Relaxed structures from a DFT study of Mg on B's site next to interstitial H in BN (P63/mmc); at the measured lattice

They can include metastable forms, forms that only their symmetry keeps from distorting, and reference structures, such as a clean host or a free molecule. Many lattices were held, and may come from another functional. Learned potentials proposed many of the starting structures, and made any amorphous part.

A supercell with the defect (47 B, 1 H, 1 Mg and 48 N atoms), relaxed in r2SCAN:
97
Lattice="7.512 0 6.661 -7.512 0 6.661 0 -8.6741 -6.661" pbc="T T T"
B 0.018 -7.214 -5.002
B -3.767 -7.945 -1.688
B -1.264 -7.944 -1.691
B 1.236 -7.946 -1.671
N -2.516 -7.222 -1.712
N -0.013 -7.222 -1.687
N 2.491 -7.222 -1.661
B -2.517 -5.777 -1.707
B -0.014 -5.777 -1.674
N -1.265 -5.054 -1.685
N 1.239 -5.054 -1.655
N -0.012 -2.885 -1.661
B 3.734 -7.952 -1.646
B 2.481 -5.78 -1.633
B 1.237 -3.608 -1.644
H -1.783 -5.382 0.921
N -2.592 -5.843 1.341
B -2.504 -7.279 1.487
B -3.786 -5.044 1.489
N -3.756 -7.97 1.62
N -1.232 -7.957 1.574
N 1.3 -7.982 1.554
N 3.781 -7.934 1.587
N 6.281 -7.927 1.629
B -4.998 -7.224 1.629
B 2.531 -7.222 1.59
B 5.03 -7.214 1.621
N -5.014 -5.775 1.622
N 2.548 -5.779 1.621
N 5.033 -5.77 1.638
B 3.778 -5.053 1.648
N -3.738 -3.605 1.576
N -2.497 -1.394 1.551
N 0.025 -1.407 1.633
B -1.232 -0.698 1.606
N -6.244 -7.935 1.656
B 0.067 -7.238 1.653
N 3.768 -3.608 1.683
B 2.498 -2.9 1.713
B -2.469 -2.835 1.66
N 2.512 -1.448 1.689
B 1.268 -0.708 1.657
B 1.272 -5.088 1.754
N 1.255 -3.615 1.774
B -0.011 -2.86 1.765
N 0.115 -5.869 1.876
N -1.263 -3.474 1.898
Mg -1.345 -5.124 2.871
B 1.247 -7.951 5.03
N 2.493 -7.222 5
B 2.498 -5.779 5.014
N -1.265 -5.055 5.027
N 3.744 -5.053 4.973
B 3.744 -3.607 4.988
B 6.247 -3.607 4.99
N -5.019 -2.885 5.029
N 2.491 -2.885 5.014
N 4.996 -2.884 4.982
B -5.02 -1.439 5.012
B -2.517 -1.432 5.029
B -0.013 -1.433 5.03
B 2.489 -1.44 4.999
B 4.995 -1.441 4.998
N -6.27 -0.718 5.01
N -3.768 -0.716 4.997
N -1.264 -0.716 5.004
N 1.239 -0.716 4.997
N 3.743 -0.717 4.991
N 6.249 -0.716 5.011
B -1.262 -7.954 5.057
N -2.517 -7.223 5.054
N -0.01 -7.225 5.084
B -2.541 -5.79 5.12
B 0.014 -5.791 5.106
N -3.769 -5.054 5.067
N 1.243 -5.054 5.087
B -3.774 -3.602 5.07
B -1.264 -3.579 5.108
B 1.244 -3.605 5.064
N -2.517 -2.882 5.091
N -0.011 -2.883 5.093
B 3.773 -0.699 8.228
N 0.012 -5.769 8.337
B -1.236 -5.048 8.335
B 1.257 -5.047 8.323
N -1.238 -3.606 8.334
N 1.267 -3.606 8.309
B -2.495 -2.888 8.338
B 0.016 -2.884 8.322
B 2.527 -2.887 8.27
N -2.491 -1.446 8.323
N 0.018 -1.446 8.299
N 2.53 -1.448 8.256
B -3.751 -0.738 8.327
B -1.235 -0.723 8.288
B 1.283 -0.734 8.251
B -0.011 -1.442 11.672

A supercell with the defect (47 B, 1 H, 1 Mg and 48 N atoms), relaxed in HSE06:
97
Lattice="7.512 0 6.661 -7.512 0 6.661 0 -8.6741 -6.661" pbc="T T T"
B 0.017 -7.214 -5.004
B -3.766 -7.945 -1.681
B -1.264 -7.943 -1.682
B 1.236 -7.945 -1.665
N -2.515 -7.222 -1.7
N -0.012 -7.222 -1.68
N 2.491 -7.222 -1.658
B -2.516 -5.777 -1.697
B -0.014 -5.777 -1.667
N -1.265 -5.054 -1.677
N 1.239 -5.054 -1.654
N -0.011 -2.885 -1.659
B 3.735 -7.951 -1.645
B 2.481 -5.78 -1.633
B 1.237 -3.608 -1.644
H -1.792 -5.388 0.931
N -2.596 -5.846 1.362
B -2.506 -7.282 1.502
B -3.789 -5.044 1.501
N -3.758 -7.972 1.627
N -1.233 -7.959 1.583
N 1.3 -7.984 1.564
N 3.78 -7.934 1.593
N 6.28 -7.927 1.63
B -4.999 -7.224 1.632
B 2.531 -7.223 1.595
B 5.029 -7.214 1.623
N -5.017 -5.776 1.626
N 2.549 -5.78 1.622
N 5.032 -5.77 1.637
B 3.779 -5.053 1.647
N -3.739 -3.605 1.582
N -2.499 -1.392 1.559
N 0.025 -1.405 1.631
B -1.233 -0.698 1.608
N -6.245 -7.935 1.655
B 0.067 -7.241 1.653
B 1.275 -5.088 1.742
N 3.768 -3.609 1.68
B -0.009 -2.857 1.75
B 2.498 -2.9 1.708
B -2.471 -2.833 1.656
N 2.511 -1.448 1.686
B 1.268 -0.707 1.655
N 1.255 -3.615 1.762
N 0.119 -5.87 1.856
N -1.261 -3.471 1.872
Mg -1.324 -5.11 2.859
B 1.247 -7.951 5.029
N -2.517 -7.223 5.049
N 2.494 -7.222 5.003
B 2.498 -5.779 5.015
N -1.265 -5.055 5.013
N 3.744 -5.053 4.98
B 3.745 -3.607 4.992
B 6.248 -3.607 4.995
N -5.019 -2.885 5.027
N 2.491 -2.885 5.014
N 4.996 -2.884 4.987
B -5.019 -1.439 5.012
B -2.517 -1.432 5.028
B -0.012 -1.432 5.029
B 2.489 -1.44 5.002
B 4.995 -1.441 5.001
N -6.27 -0.717 5.011
N -3.767 -0.716 5
N -1.264 -0.716 5.007
N 1.239 -0.716 5
N 3.743 -0.717 4.995
N 6.249 -0.716 5.012
B -1.262 -7.954 5.053
N -0.009 -7.225 5.076
B -2.54 -5.79 5.109
B 0.014 -5.791 5.095
N -3.769 -5.054 5.06
N 1.243 -5.054 5.077
B -3.774 -3.602 5.063
B -1.264 -3.579 5.096
B 1.244 -3.605 5.057
N -2.517 -2.883 5.081
N -0.011 -2.883 5.083
B 3.771 -0.698 8.236
N 0.011 -5.769 8.331
B -1.237 -5.048 8.33
B 1.255 -5.047 8.321
N -1.239 -3.607 8.329
N 1.265 -3.607 8.308
B -2.495 -2.889 8.335
B 0.015 -2.885 8.319
B 2.526 -2.888 8.273
N -2.492 -1.447 8.323
N 0.017 -1.447 8.3
N 2.529 -1.449 8.262
B -3.752 -0.74 8.328
B -1.236 -0.725 8.291
B 1.282 -0.736 8.257
B -0.011 -1.442 11.673

A supercell with the defect (47 B, 1 H, 1 Mg and 48 N atoms), relaxed in PBEsol:
97
Lattice="7.512 0 6.661 -7.512 0 6.661 0 -8.6741 -6.661" pbc="T T T"
B 0.02 -7.213 -5.014
B -3.769 -7.947 -1.687
B -1.267 -7.946 -1.693
B 1.233 -7.947 -1.672
N -2.518 -7.224 -1.715
N -0.015 -7.223 -1.693
N 2.489 -7.224 -1.659
B -2.519 -5.779 -1.71
B -0.017 -5.779 -1.681
N -1.267 -5.055 -1.693
N 1.236 -5.055 -1.658
N -0.014 -2.887 -1.666
B 3.732 -7.953 -1.641
B 2.478 -5.781 -1.627
B 1.234 -3.61 -1.645
H -1.74 -5.362 0.942
N -2.582 -5.837 1.321
N 1.299 -7.978 1.531
B -2.499 -7.273 1.471
B -3.777 -5.042 1.474
N -2.494 -1.395 1.531
N -3.752 -7.966 1.606
N -1.229 -7.956 1.561
N -6.241 -7.935 1.645
N 3.782 -7.932 1.562
N 6.283 -7.927 1.614
B -4.994 -7.222 1.614
B 0.065 -7.237 1.646
B 2.531 -7.219 1.572
B 5.031 -7.213 1.603
N -5.009 -5.774 1.606
N 2.544 -5.776 1.621
N 5.033 -5.769 1.627
B 3.778 -5.051 1.646
N -3.734 -3.603 1.567
N 0.025 -1.41 1.636
B -1.23 -0.699 1.594
N 3.769 -3.607 1.689
B 2.499 -2.898 1.728
B -2.469 -2.836 1.666
N 2.514 -1.446 1.695
B 1.27 -0.708 1.655
B 1.27 -5.085 1.774
N 1.255 -3.614 1.805
B -0.01 -2.861 1.796
N 0.107 -5.867 1.893
N -1.266 -3.476 1.945
Mg -1.361 -5.141 2.908
B 1.244 -7.952 5.037
N 2.491 -7.224 5.003
B 2.495 -5.78 5.019
N 3.741 -5.055 4.972
B 3.742 -3.608 4.986
B 6.245 -3.609 4.981
N -5.022 -2.887 5.035
N 2.489 -2.887 5.016
N 4.994 -2.886 4.977
B -5.022 -1.441 5.016
B -2.52 -1.434 5.039
B -0.015 -1.435 5.036
B 2.487 -1.441 4.999
B 4.992 -1.443 4.997
N -6.273 -0.719 5.012
N -3.77 -0.718 5.001
N -1.267 -0.718 5.008
N 1.237 -0.718 4.997
N 3.741 -0.718 4.99
N 6.247 -0.718 5.012
B -1.264 -7.955 5.068
N -2.519 -7.225 5.067
N -0.012 -7.227 5.097
B -2.542 -5.791 5.148
B 0.011 -5.792 5.129
N -3.772 -5.056 5.084
N -1.268 -5.057 5.068
N 1.241 -5.055 5.098
B -3.777 -3.603 5.086
B -1.266 -3.581 5.131
B 1.241 -3.606 5.073
N -2.52 -2.884 5.109
N -0.013 -2.884 5.107
N 2.531 -1.446 8.232
B 1.283 -0.732 8.227
B 3.774 -0.698 8.201
N 0.015 -5.768 8.327
B -1.234 -5.047 8.327
B 1.261 -5.046 8.31
N -1.236 -3.605 8.329
N 1.269 -3.605 8.295
B -2.493 -2.887 8.336
B 0.018 -2.883 8.31
B 2.529 -2.886 8.252
N -2.489 -1.444 8.318
N 0.02 -1.444 8.285
B -3.749 -0.735 8.322
B -1.233 -0.722 8.276
B -0.014 -1.444 11.671

A supercell with the defect (47 B, 1 H, 1 Mg and 48 N atoms), relaxed in RPBE:
97
Lattice="7.512 0 6.661 -7.512 0 6.661 0 -8.6741 -6.661" pbc="T T T"
B 0.017 -7.215 -4.999
B 3.736 -7.951 -1.662
B -3.766 -7.945 -1.712
B -1.263 -7.944 -1.711
B 1.237 -7.945 -1.687
N -2.515 -7.222 -1.74
N -0.011 -7.221 -1.704
N 2.493 -7.221 -1.677
B -2.516 -5.776 -1.726
B -0.013 -5.777 -1.685
N -1.264 -5.053 -1.696
N 1.24 -5.053 -1.658
N -0.01 -2.885 -1.664
B 2.482 -5.779 -1.637
B 1.238 -3.608 -1.646
H -1.759 -5.368 0.917
N -2.587 -5.838 1.3
N 1.297 -7.98 1.532
B -2.502 -7.275 1.466
B -3.781 -5.042 1.481
N -2.496 -1.398 1.532
N -3.754 -7.967 1.616
N -1.232 -7.956 1.561
N 3.779 -7.934 1.569
N 6.28 -7.929 1.622
B -4.997 -7.224 1.629
B 0.063 -7.236 1.647
B 2.528 -7.221 1.575
B 5.028 -7.215 1.613
N -5.01 -5.775 1.63
N 2.54 -5.778 1.617
N 5.03 -5.77 1.638
N -3.736 -3.605 1.583
N 0.022 -1.414 1.63
B -1.232 -0.701 1.595
N -6.244 -7.937 1.656
B 3.774 -5.053 1.65
B -6.253 -5.047 1.678
N 3.765 -3.608 1.693
B 2.495 -2.9 1.728
B -2.469 -2.837 1.681
N 2.511 -1.448 1.696
B 1.266 -0.711 1.656
B 1.265 -5.087 1.774
N 1.251 -3.616 1.804
B -0.016 -2.864 1.802
N 0.102 -5.867 1.897
N -1.27 -3.478 1.973
Mg -1.376 -5.157 2.912
B 1.248 -7.95 5.021
N -2.515 -7.222 5.048
N 2.494 -7.222 4.982
B 2.499 -5.778 5.007
N 3.745 -5.052 4.956
B 3.745 -3.606 4.978
B 6.249 -3.607 4.981
N -5.018 -2.885 5.029
N 2.493 -2.884 5.012
N 4.997 -2.884 4.972
B -5.018 -1.439 5.001
B -2.516 -1.432 5.025
B -0.011 -1.433 5.029
B 2.49 -1.439 4.988
B 4.996 -1.44 4.985
N -3.766 -0.716 4.979
N -1.263 -0.716 4.992
N 1.24 -0.716 4.985
N 3.744 -0.716 4.973
N 6.25 -0.716 4.998
B -1.259 -7.954 5.054
N -0.008 -7.225 5.09
B -2.539 -5.789 5.145
B 0.015 -5.79 5.131
N -3.768 -5.053 5.076
N -1.264 -5.055 5.077
N 1.246 -5.053 5.102
B -3.773 -3.6 5.081
B -1.262 -3.578 5.135
B 1.245 -3.604 5.076
N -2.517 -2.881 5.109
N -0.009 -2.881 5.113
B 1.281 -0.733 8.244
B 3.773 -0.701 8.212
B -1.237 -5.049 8.347
N 1.267 -3.606 8.326
B -2.497 -2.888 8.349
B 0.015 -2.884 8.337
B 2.527 -2.888 8.277
N -2.492 -1.445 8.33
N 0.017 -1.445 8.308
N 2.529 -1.448 8.254
B -3.752 -0.737 8.33
B -1.236 -0.722 8.289
N 0.012 -5.77 8.353
N -1.239 -3.606 8.351
B -0.01 -1.441 11.663
N 1.243 -0.717 11.658
